Relaxed point defects in GaAlIn2O6 (Cm)

Each is one defect in a periodic cell, named by the atoms that it adds and removes. Nearby atoms may have rearranged, and its site needn't be the most stable one. Unless it was free, the lattice is the bulk crystal's, which may come from another functional.

One interstitial Ga atom (Al9Ga10In18O54, charge +3), loosely relaxed in r2SCAN:
91
Lattice="0 9.5815 0 7.6984 4.7907 -5.7827 -11.6767 0 -5.947" pbc="T T T"
O -4.861 6.388 -10.481
Al -5.362 11.178 -10.535
O -4.564 9.531 -10.311
O -4.565 12.826 -10.312
In -2.396 9.572 -9.874
In -2.397 12.781 -9.874
In -3.119 6.386 -9.5
O 0.089 6.386 -9.358
O -6.748 4.792 -9.278
O -6.748 7.982 -9.279
O -0.252 9.575 -9.251
O -0.252 12.781 -9.251
O -6.63 11.178 -9.237
O -2.446 4.772 -8.368
O -2.446 7.999 -8.367
O -2.474 11.176 -8.356
In -6.79 3.232 -7.798
In -6.791 9.541 -7.798
In -0.282 4.775 -7.702
In -6.834 6.387 -7.73
In -0.281 7.996 -7.703
In -0.332 11.177 -7.671
O -4.58 6.384 -7.582
O -4.697 3.211 -7.435
O -4.698 9.559 -7.433
O 1.795 4.775 -7.295
O 1.796 7.996 -7.296
O 1.775 11.177 -7.324
Ga -3.848 11.176 -7.134
Ga -3.778 4.75 -7.015
Ga 2.673 6.385 -6.998
Ga -3.779 8.019 -7.016
Ga 2.693 9.59 -6.998
Ga 2.694 12.763 -6.999
O 5.681 4.747 -6.36
O -7.108 4.771 -6.39
O -0.614 6.386 -6.404
O -7.109 8.002 -6.39
O 5.68 8.028 -6.36
O -6.985 1.595 -6.264
O -0.716 3.188 -6.345
O -0.712 9.583 -6.346
O 5.85 11.177 -6.268
O -9.73 0.218 -5.353
O -9.727 2.971 -5.353
O -9.744 6.386 -5.374
O -3.186 4.813 -5.334
O 3.216 6.386 -5.266
O -3.185 7.96 -5.334
O 3.229 9.578 -5.256
O -4.009 11.179 -5.281
O 3.228 12.776 -5.256
Ga -8.476 1.593 -5.195
Al -5.905 1.597 -4.724
Al -0.179 3.185 -4.667
Al 6.089 4.725 -4.676
Al -6.623 4.819 -4.689
Al -0.199 6.387 -4.683
Al -6.624 7.958 -4.689
Al 6.089 8.051 -4.676
Al -0.177 9.588 -4.667
O -5.788 6.388 -4.487
O -5.692 3.346 -4.397
O 0.629 4.786 -4.4
O 0.63 7.987 -4.4
O -5.692 9.429 -4.397
O 0.664 11.178 -4.416
In -3.563 3.267 -3.977
In 2.753 4.789 -3.991
In -3.658 6.386 -4.022
In 2.754 7.984 -3.991
In -3.563 9.507 -3.979
In 2.81 11.177 -3.997
O -1.465 3.169 -3.411
O -1.449 6.387 -3.397
O -1.465 9.606 -3.413
O -3.738 1.596 -2.573
O -3.676 4.837 -2.515
O 2.735 6.386 -2.482
O -3.676 7.937 -2.515
O 2.766 3.151 -2.429
O 2.765 9.621 -2.429
In -1.572 4.818 -1.868
In -1.572 7.956 -1.868
In -1.653 1.596 -1.838
O 0.457 1.595 -1.488
O 0.535 4.775 -1.423
O 0.535 7.995 -1.424
Ga 1.363 3.17 -1.223
Ga 1.428 6.385 -1.176
Ga 1.362 9.6 -1.224

One interstitial Ga atom (Al9Ga10In18O54, charge +1), loosely relaxed in r2SCAN:
91
Lattice="0 9.5815 0 7.6984 4.7907 -5.7827 -11.6767 0 -5.947" pbc="T T T"
Al -5.369 11.178 -10.499
O -4.926 6.388 -10.342
O -4.569 9.543 -10.302
O -4.569 12.814 -10.3
In -2.376 9.533 -9.934
In -2.376 12.824 -9.937
O -6.77 4.741 -9.274
In -3.091 6.387 -9.342
O 0.152 6.388 -9.291
O -6.769 8.033 -9.274
O -0.219 9.584 -9.245
O -6.659 11.178 -9.222
O -0.219 12.773 -9.246
O -2.488 11.177 -8.401
O -2.468 4.581 -8.236
O -2.47 8.19 -8.237
In -6.781 6.386 -7.803
In -6.894 3.204 -7.711
In -0.335 4.779 -7.696
In -0.335 7.994 -7.696
In -6.894 9.568 -7.711
In -0.375 11.177 -7.692
O -4.534 6.384 -7.539
O -4.793 3.173 -7.394
O -4.792 9.602 -7.397
O 1.767 4.782 -7.33
O 1.768 7.991 -7.328
O 1.752 11.176 -7.349
Ga -3.853 11.179 -7.165
Ga -3.838 4.688 -6.98
Ga 2.642 6.386 -7.034
Ga -3.841 8.085 -6.981
Ga 2.648 9.585 -7.044
Ga 2.647 12.769 -7.043
O -6.996 4.836 -6.404
O -0.634 6.386 -6.375
O -6.984 7.937 -6.406
O -0.646 3.171 -6.322
O 5.728 4.753 -6.327
O 5.727 8.019 -6.327
O -0.646 9.6 -6.322
O -7.149 1.596 -6.189
O 5.82 11.177 -6.236
O -9.4 3.32 -5.628
O -9.392 9.446 -5.635
O -9.776 6.387 -5.4
O -3.194 4.805 -5.313
O 3.192 6.386 -5.302
O -3.194 7.97 -5.314
O 3.213 9.566 -5.319
O -3.846 11.179 -5.31
O 3.209 12.788 -5.318
Ga -8.773 1.592 -5.031
Al -6.088 1.597 -4.682
Al -6.607 4.821 -4.688
Al -0.2 6.386 -4.665
Al -6.606 7.955 -4.687
Al -0.156 3.182 -4.643
Al 6.116 4.73 -4.632
Al 6.116 8.045 -4.632
Al -0.157 9.59 -4.643
O -5.677 3.327 -4.432
O 0.637 4.793 -4.406
O -5.761 6.387 -4.447
O 0.637 7.979 -4.405
O -5.676 9.449 -4.432
O 0.68 11.177 -4.368
In 2.854 11.176 -4.062
In -3.558 3.234 -3.992
In 2.772 4.791 -4.018
In -3.641 6.387 -4.021
In 2.774 7.981 -4.019
In -3.559 9.54 -3.992
O -1.448 3.166 -3.391
O -1.462 6.387 -3.388
O -1.449 9.607 -3.392
O -3.708 1.596 -2.545
O 2.734 3.156 -2.543
O -3.681 4.818 -2.52
O 2.75 6.386 -2.497
O -3.682 7.955 -2.519
O 2.733 9.616 -2.545
In -1.617 1.595 -1.811
In -1.599 4.819 -1.837
In -1.599 7.954 -1.838
O 0.503 4.799 -1.511
O 0.502 7.97 -1.511
O 0.489 1.594 -1.393
Ga 1.382 3.21 -1.275
Ga 1.382 9.558 -1.276
Ga 1.424 6.385 -1.201

One interstitial Ga atom (Al9Ga10In18O54, charge +2, atomic moments summing to 0.7 μB), loosely relaxed in r2SCAN:
91
Lattice="0 9.5815 0 7.6984 4.7907 -5.7827 -11.6767 0 -5.947" pbc="T T T"
O -4.869 6.389 -10.47
Al -5.383 11.178 -10.538
O -4.585 9.541 -10.317
O -4.586 12.815 -10.317
In -2.403 9.572 -9.877
In -2.403 12.782 -9.877
In -3.104 6.386 -9.499
O 0.122 6.387 -9.352
O -6.755 4.789 -9.28
O -6.755 7.984 -9.28
O -0.238 9.581 -9.244
O -6.65 11.177 -9.242
O -0.239 12.774 -9.245
O -2.474 11.177 -8.353
O -2.435 4.758 -8.348
O -2.437 8.017 -8.348
In -6.798 3.233 -7.793
In -6.797 9.54 -7.794
In -0.287 4.775 -7.704
In -6.83 6.387 -7.73
In -0.286 7.997 -7.705
In -0.337 11.177 -7.672
O -4.587 6.385 -7.564
O -4.705 3.211 -7.43
O -4.706 9.56 -7.429
O 1.796 4.776 -7.298
O 1.797 7.996 -7.3
O 1.776 11.176 -7.33
Ga -3.855 11.176 -7.137
Ga -3.777 4.749 -7.016
Ga 2.67 6.385 -7.002
Ga -3.778 8.021 -7.017
Ga 2.69 9.59 -7.004
Ga 2.689 12.763 -7.004
O 5.673 4.746 -6.355
O -7.113 4.774 -6.384
O -0.603 6.387 -6.396
O -7.112 8 -6.385
O 5.671 8.028 -6.355
O -6.976 1.595 -6.259
O -0.701 3.186 -6.338
O -0.697 9.586 -6.339
O 5.826 11.177 -6.272
O -9.713 2.995 -5.367
O -9.742 6.386 -5.379
O -9.712 9.774 -5.37
O -3.182 4.811 -5.33
O 3.21 6.386 -5.27
O -3.181 7.961 -5.332
O 3.223 9.577 -5.265
O -3.996 11.179 -5.28
O 3.223 12.776 -5.265
Ga -8.479 1.594 -5.186
Al -5.906 1.597 -4.723
Al -0.174 3.185 -4.662
Al 6.091 4.726 -4.669
Al -6.621 4.82 -4.687
Al -0.196 6.387 -4.679
Al -6.622 7.956 -4.687
Al 6.091 8.05 -4.67
Al -0.173 9.588 -4.662
O -5.78 6.388 -4.487
O -5.681 3.351 -4.399
O 0.63 4.787 -4.397
O 0.631 7.987 -4.397
O -5.681 9.424 -4.399
O 0.665 11.177 -4.411
In -3.557 3.265 -3.978
In 2.756 4.788 -3.992
In -3.655 6.386 -4.025
In 2.757 7.984 -3.992
In -3.558 9.507 -3.98
In 2.812 11.176 -4.003
O -1.465 3.167 -3.411
O -1.449 6.387 -3.398
O -1.466 9.606 -3.413
O -3.732 1.595 -2.569
O -3.676 4.836 -2.517
O 2.734 6.387 -2.485
O -3.676 7.937 -2.517
O 2.76 3.157 -2.446
O 2.759 9.616 -2.447
In -1.574 4.817 -1.865
In -1.574 7.956 -1.865
In -1.65 1.596 -1.828
O 0.456 1.595 -1.498
O 0.526 4.78 -1.443
O 0.525 7.991 -1.445
Ga 1.367 3.175 -1.224
Ga 1.425 6.386 -1.177
Ga 1.365 9.596 -1.226

One interstitial Al atom (Al10Ga9In18O54, charge +3), loosely relaxed in r2SCAN:
91
Lattice="0 9.5815 0 7.6984 4.7907 -5.7827 -11.6767 0 -5.947" pbc="T T T"
Al -5.419 4.814 -10.468
Al -5.42 7.977 -10.465
Al -5.443 11.186 -10.51
O -4.629 9.57 -10.322
O -4.629 12.802 -10.325
O -4.594 6.396 -10.247
In -2.444 6.393 -9.887
In -2.47 9.601 -9.872
In -2.471 12.768 -9.869
O -6.754 4.827 -9.281
O -6.754 7.964 -9.277
O -0.275 9.623 -9.267
O -6.721 11.185 -9.262
O -0.276 12.746 -9.264
O -0.261 6.393 -9.228
O -2.501 4.809 -8.366
O -2.502 7.979 -8.367
O -2.499 11.183 -8.368
In -0.411 4.744 -7.812
In -0.41 8.043 -7.816
In -6.819 3.19 -7.699
In -6.847 6.394 -7.686
In -6.82 9.597 -7.697
In -0.377 11.183 -7.711
O -4.709 3.203 -7.388
O -4.735 6.394 -7.367
O 1.725 7.933 -7.354
O -4.71 9.587 -7.382
O 1.722 4.853 -7.346
O 1.73 11.187 -7.324
Ga -3.835 4.805 -7.054
Ga -3.835 7.985 -7.056
Ga -3.825 11.187 -7.053
Ga 2.566 9.556 -7.038
Ga 2.571 12.816 -7.037
Al 1.58 6.396 -6.521
Ga 4.471 6.396 -6.48
O -7.133 1.603 -6.365
O -0.625 3.224 -6.387
O -7.167 4.788 -6.391
O -7.172 7.998 -6.389
O -0.614 9.559 -6.388
O -0.26 6.392 -6.332
O 5.635 4.95 -6.225
O 5.625 7.846 -6.216
O 5.729 11.184 -6.249
O -9.721 3.219 -5.354
O -9.851 6.395 -5.411
O 2.994 6.394 -5.4
O -9.724 9.567 -5.353
O -3.244 4.814 -5.331
O -3.24 7.972 -5.333
O 3.044 9.55 -5.276
O -3.286 11.187 -5.307
O 3.064 12.819 -5.278
Al -6.653 1.602 -4.682
Al -0.155 3.285 -4.727
Al -6.674 4.802 -4.711
Al -6.675 7.985 -4.71
Al -0.146 9.497 -4.729
O -5.837 6.394 -4.462
Al -0.275 6.39 -4.516
O -5.835 3.211 -4.436
O 0.689 4.866 -4.431
O 0.693 7.911 -4.435
O -5.835 9.575 -4.435
O 0.509 11.184 -4.282
In -3.699 3.212 -4.037
In -3.717 6.393 -4.027
In -3.696 9.575 -4.043
In 2.818 11.183 -4.002
In 2.788 4.761 -3.877
In 2.788 8.026 -3.872
O -1.433 3.376 -3.47
O -1.43 9.403 -3.477
O -1.543 6.391 -3.323
O -3.394 1.6 -2.522
In -1.123 1.596 -2.461
O 2.729 3.163 -2.46
O -3.751 4.77 -2.512
O 2.671 6.392 -2.48
O -3.75 8.019 -2.515
O 2.729 9.624 -2.457
In -1.689 4.782 -1.783
In -1.689 8.003 -1.784
O 0.439 4.758 -1.5
O 0.44 8.026 -1.505
O 0.553 1.601 -1.322
Ga 1.298 6.392 -1.189
Ga 1.447 3.233 -1.13
Ga 1.447 9.55 -1.129

One interstitial In atom (Al9Ga9In19O54, charge +3), loosely relaxed in r2SCAN:
91
Lattice="0 9.5815 0 7.6984 4.7907 -5.7827 -11.6767 0 -5.947" pbc="T T T"
Al -5.487 4.842 -10.562
Al -5.375 8 -10.591
Al -5.415 11.214 -10.575
O -4.578 6.379 -10.37
O -4.625 12.852 -10.387
O -4.584 9.614 -10.327
In -2.437 6.388 -9.927
In -2.452 9.618 -9.943
In -2.468 12.796 -9.935
O -0.196 6.403 -9.252
O -6.593 7.996 -9.266
O -0.265 9.624 -9.286
O -6.634 11.206 -9.265
O -0.225 12.76 -9.266
O -6.683 4.81 -9.243
O -2.436 4.793 -8.399
O -2.473 7.994 -8.418
O -2.46 11.209 -8.417
In -0.294 4.778 -7.872
In -0.383 8.062 -7.832
In -6.753 3.186 -7.71
In -6.796 6.405 -7.704
In -6.724 9.625 -7.725
In -0.369 11.162 -7.721
O 1.864 11.052 -7.478
O -4.678 6.387 -7.429
O -4.64 3.22 -7.342
O -4.626 9.577 -7.281
O 1.591 7.84 -7.175
Ga -3.783 4.814 -7.116
O 1.843 4.906 -7.123
Ga -3.793 7.965 -7.115
Ga -3.754 11.196 -7.093
Ga 2.594 9.333 -6.901
Ga 3.644 5.587 -6.813
Ga 2.377 12.709 -6.834
O -0.324 3.238 -6.425
O -7.129 4.787 -6.414
O -0.869 6.371 -6.406
O -7.097 8.028 -6.423
O -6.978 1.609 -6.35
O 5.454 4.927 -6.313
O 5.85 7.96 -6.349
O -0.671 9.583 -6.35
O 5.812 11.217 -6.331
In 1.057 6.474 -5.558
O -9.727 3.208 -5.392
O -9.776 6.424 -5.441
O -9.671 9.591 -5.405
O -3.197 11.213 -5.36
O -3.162 4.989 -5.338
O -3.18 7.761 -5.325
O 3.329 9.602 -5.274
O 3.201 6.351 -5.204
O 3.219 12.801 -5.24
Al -2.047 6.371 -5.134
Al -6.55 1.617 -4.664
Al -0.074 3.234 -4.668
Al -6.686 4.782 -4.742
Al -6.676 8.033 -4.748
Al -0.097 9.615 -4.672
O -5.889 6.406 -4.539
O -5.761 3.253 -4.418
O 0.822 4.731 -4.383
O 0.905 8.191 -4.374
O -5.75 9.564 -4.403
O 0.699 11.21 -4.407
In -3.61 3.214 -4.066
In -3.57 9.559 -4.134
In 2.862 11.176 -3.963
In 2.999 8.07 -3.878
In 2.857 4.739 -3.767
O -1.433 3.281 -3.497
In -4.18 6.413 -3.421
O -1.85 6.418 -3.398
O -1.42 9.538 -3.433
O -3.545 1.558 -2.602
O -3.775 4.61 -2.452
O 2.807 3.128 -2.401
O 2.772 6.448 -2.446
O -3.857 8.203 -2.372
O 2.849 9.639 -2.428
In -1.422 1.671 -2.024
In -1.595 4.813 -1.86
In -1.631 8.018 -1.867
O 0.575 1.588 -1.496
O 0.529 4.801 -1.546
O 0.467 8.047 -1.497
Ga 1.424 3.215 -1.17
Ga 1.36 6.433 -1.229
Ga 1.478 9.577 -1.192

One interstitial In atom (Al9Ga9In19O54, charge +1), loosely relaxed in r2SCAN:
91
Lattice="0 9.5815 0 7.6984 4.7907 -5.7827 -11.6767 0 -5.947" pbc="T T T"
Al -5.391 4.788 -10.587
Al -5.391 7.986 -10.587
Al -5.424 11.178 -10.604
O -4.57 6.388 -10.347
O -4.595 9.586 -10.317
O -4.595 12.771 -10.316
In -2.444 6.387 -9.863
In -2.479 9.583 -9.869
In -2.479 12.773 -9.868
O -6.673 4.811 -9.324
O -6.672 7.965 -9.322
O -6.671 11.179 -9.313
O -0.264 6.389 -9.212
O -0.312 9.581 -9.222
O -0.311 12.778 -9.222
O -2.497 4.778 -8.358
O -2.494 7.995 -8.356
O -2.481 11.178 -8.35
In -6.786 3.166 -7.773
In -6.785 9.61 -7.773
In -0.315 4.754 -7.745
In -6.866 6.388 -7.733
In -0.312 8.023 -7.746
In -0.356 11.179 -7.685
O 1.835 4.68 -7.487
O -4.78 6.387 -7.453
O 1.838 8.093 -7.489
O 1.886 11.178 -7.513
O -4.7 3.189 -7.387
O -4.699 9.586 -7.387
Ga -3.875 4.807 -7.088
Ga 2.434 6.386 -7.057
Ga -3.874 7.968 -7.09
Ga 2.753 9.582 -6.969
Ga -3.801 11.179 -7.048
Ga 2.752 12.775 -6.97
O -7.255 4.748 -6.48
O -7.257 8.028 -6.479
O -7.163 1.596 -6.426
O 0.121 6.391 -6.381
O 5.878 11.179 -6.376
O -0.651 3.209 -6.334
O 5.784 4.773 -6.321
O 5.779 8.001 -6.32
O -0.65 9.565 -6.334
In -1.992 6.385 -5.513
O -9.716 3.189 -5.368
O -9.704 6.387 -5.366
O -9.716 9.586 -5.368
O 3.306 9.621 -5.272
O -3.349 11.178 -5.29
O 3.307 12.736 -5.273
O -3.624 4.864 -5.22
O 2.558 6.389 -5.195
O -3.62 7.909 -5.222
Al -6.847 4.729 -4.787
Al -6.848 8.049 -4.787
Al -6.723 1.597 -4.738
Al -0.167 3.165 -4.636
O -6.161 6.39 -4.606
Al 0.6 6.389 -4.622
Al -0.166 9.613 -4.636
O -5.924 3.199 -4.502
O -5.922 9.577 -4.502
O 0.681 11.18 -4.446
O 0.812 4.608 -4.336
O 0.812 8.169 -4.334
In -3.757 3.172 -3.967
In -3.754 9.601 -3.97
In 2.793 11.179 -3.961
In 2.923 4.71 -3.931
In 2.923 8.066 -3.929
In -4.329 6.387 -3.748
O -1.035 6.389 -3.552
O -1.497 3.183 -3.429
O -1.496 9.595 -3.429
O -3.777 1.594 -2.464
O 2.784 3.149 -2.463
O -3.623 4.826 -2.515
O 2.732 6.387 -2.514
O -3.624 7.952 -2.516
O 2.785 9.627 -2.463
In -1.486 4.797 -1.938
In -1.485 7.978 -1.939
In -1.608 1.597 -1.85
O 0.531 1.596 -1.52
O 0.578 4.777 -1.458
O 0.579 7.997 -1.458
Ga 1.45 3.174 -1.163
Ga 1.445 6.387 -1.156
Ga 1.451 9.6 -1.163

One interstitial In atom (Al9Ga9In19O54, charge +2, atomic moments summing to 0.7 μB), loosely relaxed in r2SCAN:
91
Lattice="0 9.5815 0 7.6984 4.7907 -5.7827 -11.6767 0 -5.947" pbc="T T T"
Al -5.395 4.797 -10.582
Al -5.396 7.98 -10.582
Al -5.422 11.179 -10.593
O -4.559 6.388 -10.338
O -4.592 9.579 -10.313
O -4.592 12.779 -10.313
In -2.425 6.387 -9.87
In -2.475 9.579 -9.877
In -2.475 12.776 -9.876
O -6.682 4.816 -9.325
O -6.682 7.958 -9.324
O -6.676 11.178 -9.313
O -0.221 6.389 -9.203
O -0.307 9.584 -9.227
O -0.307 12.775 -9.228
O -2.484 11.178 -8.369
O -2.468 4.816 -8.316
O -2.468 7.957 -8.315
In -6.803 3.16 -7.78
In -0.295 4.744 -7.764
In -0.295 8.032 -7.763
In -6.804 9.615 -7.78
In -6.887 6.387 -7.739
In -0.375 11.179 -7.681
O -4.787 6.383 -7.454
O 1.881 11.179 -7.525
O -4.714 3.178 -7.396
O 1.816 4.744 -7.424
O 1.816 8.032 -7.424
O -4.715 9.59 -7.396
Ga -3.907 4.791 -7.135
Ga 2.587 6.388 -7.075
Ga -3.909 7.976 -7.137
Ga -3.806 11.174 -7.075
Ga 2.728 9.56 -6.971
Ga 2.728 12.798 -6.971
O -7.262 4.742 -6.49
O -7.264 8.033 -6.491
O -7.136 1.596 -6.41
O 5.855 11.179 -6.36
O -0.648 3.219 -6.34
O 5.76 4.791 -6.314
O -0.217 6.388 -6.295
O 5.756 7.985 -6.313
O -0.651 9.558 -6.339
O -9.693 3.19 -5.361
O -9.701 6.387 -5.372
O -9.693 9.584 -5.36
O -3.517 4.909 -5.288
In -2.018 6.393 -5.29
O -3.526 7.868 -5.286
O 3.296 9.617 -5.282
O -3.328 11.178 -5.324
O 3.298 12.741 -5.283
O 2.51 6.389 -5.22
Al -6.856 4.723 -4.801
Al -6.856 8.054 -4.802
Al -6.674 1.598 -4.729
Al -0.159 3.166 -4.642
O -6.165 6.389 -4.646
Al 0.618 6.389 -4.633
Al -0.159 9.613 -4.642
O -5.88 3.221 -4.495
O -5.88 9.557 -4.496
O 0.807 4.614 -4.353
O 0.806 8.163 -4.352
O 0.678 11.18 -4.447
In -3.699 3.185 -4.018
In -3.7 9.591 -4.016
In 2.792 11.179 -3.972
In 2.918 4.708 -3.936
In 2.917 8.068 -3.934
In -4.395 6.387 -3.7
O -1 6.388 -3.47
O -1.49 3.199 -3.434
O -1.49 9.58 -3.434
O -3.718 1.597 -2.511
O 2.778 3.146 -2.47
O -3.656 4.799 -2.535
O 2.711 6.387 -2.532
O -3.655 7.978 -2.535
O 2.777 9.63 -2.469
In -1.573 1.598 -1.858
In -1.501 4.786 -1.897
In -1.5 7.991 -1.898
O 0.541 1.597 -1.502
O 0.57 4.771 -1.445
O 0.571 8.003 -1.446
Ga 1.461 3.178 -1.157
Ga 1.434 6.387 -1.16
Ga 1.459 9.597 -1.156

O in place of one Ga atom (Al9Ga8In18O55, charge +1, atomic moments summing to 1.7 μB), loosely relaxed in r2SCAN:
90
Lattice="0 9.5815 0 7.6984 4.7907 -5.7827 -11.6767 0 -5.947" pbc="T T T"
Al -5.44 8.035 -10.494
Al -5.398 11.192 -10.494
Al -5.398 4.782 -10.446
O -4.569 9.599 -10.259
O -4.602 6.432 -10.162
O -4.568 12.775 -10.194
In -2.373 6.385 -9.867
In -2.377 9.595 -9.918
In -2.366 12.803 -9.909
O -6.757 8.04 -9.289
O -6.72 4.783 -9.244
O -0.2 6.404 -9.219
O -0.2 9.59 -9.23
O -6.691 11.215 -9.244
O -0.179 12.748 -9.229
O -2.378 4.778 -8.484
O -2.421 8.037 -8.404
O -2.429 11.196 -8.393
O -4.766 6.602 -7.783
In -6.885 3.223 -7.726
In -0.407 4.781 -7.661
In -6.896 6.41 -7.74
In -0.344 7.983 -7.672
In -6.812 9.603 -7.724
In -0.327 11.176 -7.682
O 1.778 7.975 -7.354
O -4.673 9.672 -7.372
O 1.781 11.168 -7.367
O 1.726 4.771 -7.331
Ga -3.793 8.056 -7.168
O -4.624 3.217 -7.064
Ga 2.651 9.574 -7.056
Ga 2.615 6.357 -7.015
Ga -3.627 11.135 -7.02
Ga 2.638 12.774 -7.035
O -3.94 4.457 -6.839
O -7.055 1.632 -6.383
O -7.096 4.808 -6.382
O -7.073 7.998 -6.382
O -0.662 3.171 -6.317
O -0.657 6.391 -6.32
O -0.658 9.58 -6.324
O 5.809 11.175 -6.25
O 5.848 4.792 -6.202
O 5.8 7.99 -6.248
O -3.365 4.577 -5.575
O -9.743 3.185 -5.416
O -9.73 6.406 -5.423
O -3.345 7.915 -5.413
O -9.73 9.608 -5.45
O 3.168 6.382 -5.289
O 3.194 9.59 -5.326
O -3.165 11.13 -5.282
O 3.186 12.775 -5.304
Al -6.619 1.592 -4.679
Al -6.62 4.782 -4.692
Al -6.602 7.984 -4.692
Al -0.204 3.176 -4.625
Al -0.19 6.383 -4.635
Al -0.199 9.576 -4.625
O -5.75 6.368 -4.501
O -5.772 9.583 -4.451
O -5.776 3.19 -4.437
O 0.621 4.779 -4.38
O 0.635 7.979 -4.385
O 0.635 11.168 -4.377
In -3.649 6.371 -4.068
In -3.678 3.086 -3.964
In 2.777 4.784 -4.008
In 2.791 7.999 -4.017
In -3.631 9.52 -4.045
In 2.802 11.178 -4.014
O -1.511 3.195 -3.38
O -1.527 6.36 -3.424
O -1.481 9.552 -3.359
O -3.721 4.774 -2.629
O -3.711 1.53 -2.497
O 2.716 3.194 -2.497
O 2.716 6.391 -2.503
O -3.707 7.958 -2.546
O 2.739 9.599 -2.504
In -1.62 1.583 -1.799
In -1.605 4.787 -1.827
In -1.618 7.985 -1.801
O 0.481 1.601 -1.491
O 0.498 4.793 -1.495
O 0.493 7.985 -1.503
Ga 1.379 3.19 -1.198
Ga 1.382 6.393 -1.203
Ga 1.385 9.587 -1.224

O in place of one Ga atom (Al9Ga8In18O55, charge -1), loosely relaxed in r2SCAN:
90
Lattice="0 9.5815 0 7.6984 4.7907 -5.7827 -11.6767 0 -5.947" pbc="T T T"
Al -5.395 4.77 -10.506
Al -5.415 7.984 -10.526
Al -5.385 11.171 -10.516
O -4.612 6.382 -10.399
O -4.568 9.573 -10.274
O -4.574 12.757 -10.24
In -2.379 9.585 -9.896
In -2.368 12.828 -9.885
In -2.513 6.36 -9.766
O -6.695 4.765 -9.265
O -6.735 8.04 -9.32
O -6.679 11.201 -9.265
O -0.21 6.41 -9.209
O -0.191 9.597 -9.238
O -0.157 12.735 -9.222
O -2.402 4.749 -8.467
O -2.41 8.072 -8.362
O -2.414 11.192 -8.378
In -6.835 3.211 -7.713
In -0.471 4.78 -7.677
In -6.754 6.409 -7.713
O -4.756 6.67 -7.673
In -0.341 7.983 -7.691
In -6.784 9.59 -7.727
In -0.314 11.176 -7.689
O 1.713 4.767 -7.358
O 1.79 7.985 -7.362
O 1.792 11.162 -7.369
O -4.667 9.73 -7.334
Ga -3.824 8.061 -7.13
Ga 2.678 9.577 -7.06
Ga 2.638 12.776 -7.054
O -4.718 3.183 -7.039
Ga 2.597 6.352 -7.031
Ga -3.632 11.223 -7.013
O -4.332 4.573 -6.6
O -7.136 1.61 -6.387
O -7.222 4.798 -6.384
O -7.16 8.019 -6.371
O -0.611 3.166 -6.31
O 5.783 4.743 -6.258
O -0.587 6.394 -6.315
O 5.768 8.001 -6.28
O -0.605 9.578 -6.324
O 5.82 11.16 -6.271
O -3.367 4.591 -5.545
O -9.794 3.148 -5.363
O -9.761 6.411 -5.39
O -3.256 7.974 -5.381
O -9.753 9.63 -5.44
O 3.138 6.374 -5.299
O 3.185 9.589 -5.32
O -3.129 11.151 -5.274
O 3.159 12.777 -5.308
Al -6.666 1.592 -4.694
Al -6.632 4.786 -4.732
Al -6.615 7.987 -4.706
Al -0.173 3.175 -4.62
Al -0.145 6.379 -4.632
Al -0.174 9.575 -4.623
O -5.766 6.373 -4.524
O -5.782 9.591 -4.474
O -5.81 3.186 -4.447
O 0.656 4.775 -4.356
O 0.663 7.981 -4.369
O 0.659 11.166 -4.381
In -3.636 6.356 -4.15
In -3.686 3.115 -3.99
In 2.826 4.785 -3.977
In 2.831 7.989 -3.999
In -3.635 9.537 -4.049
In 2.821 11.178 -3.998
O -1.488 3.192 -3.385
O -1.492 6.352 -3.435
O -1.459 9.561 -3.363
O -3.695 4.789 -2.613
O -3.707 7.941 -2.566
O -3.718 1.538 -2.511
O 2.737 3.183 -2.482
O 2.775 6.39 -2.484
O 2.753 9.592 -2.505
In -1.611 1.577 -1.793
In -1.576 4.781 -1.847
In -1.603 7.961 -1.843
O 0.502 1.598 -1.554
O 0.536 4.787 -1.48
O 0.518 7.974 -1.512
Ga 1.41 3.169 -1.163
Ga 1.437 6.39 -1.191
Ga 1.409 9.589 -1.211
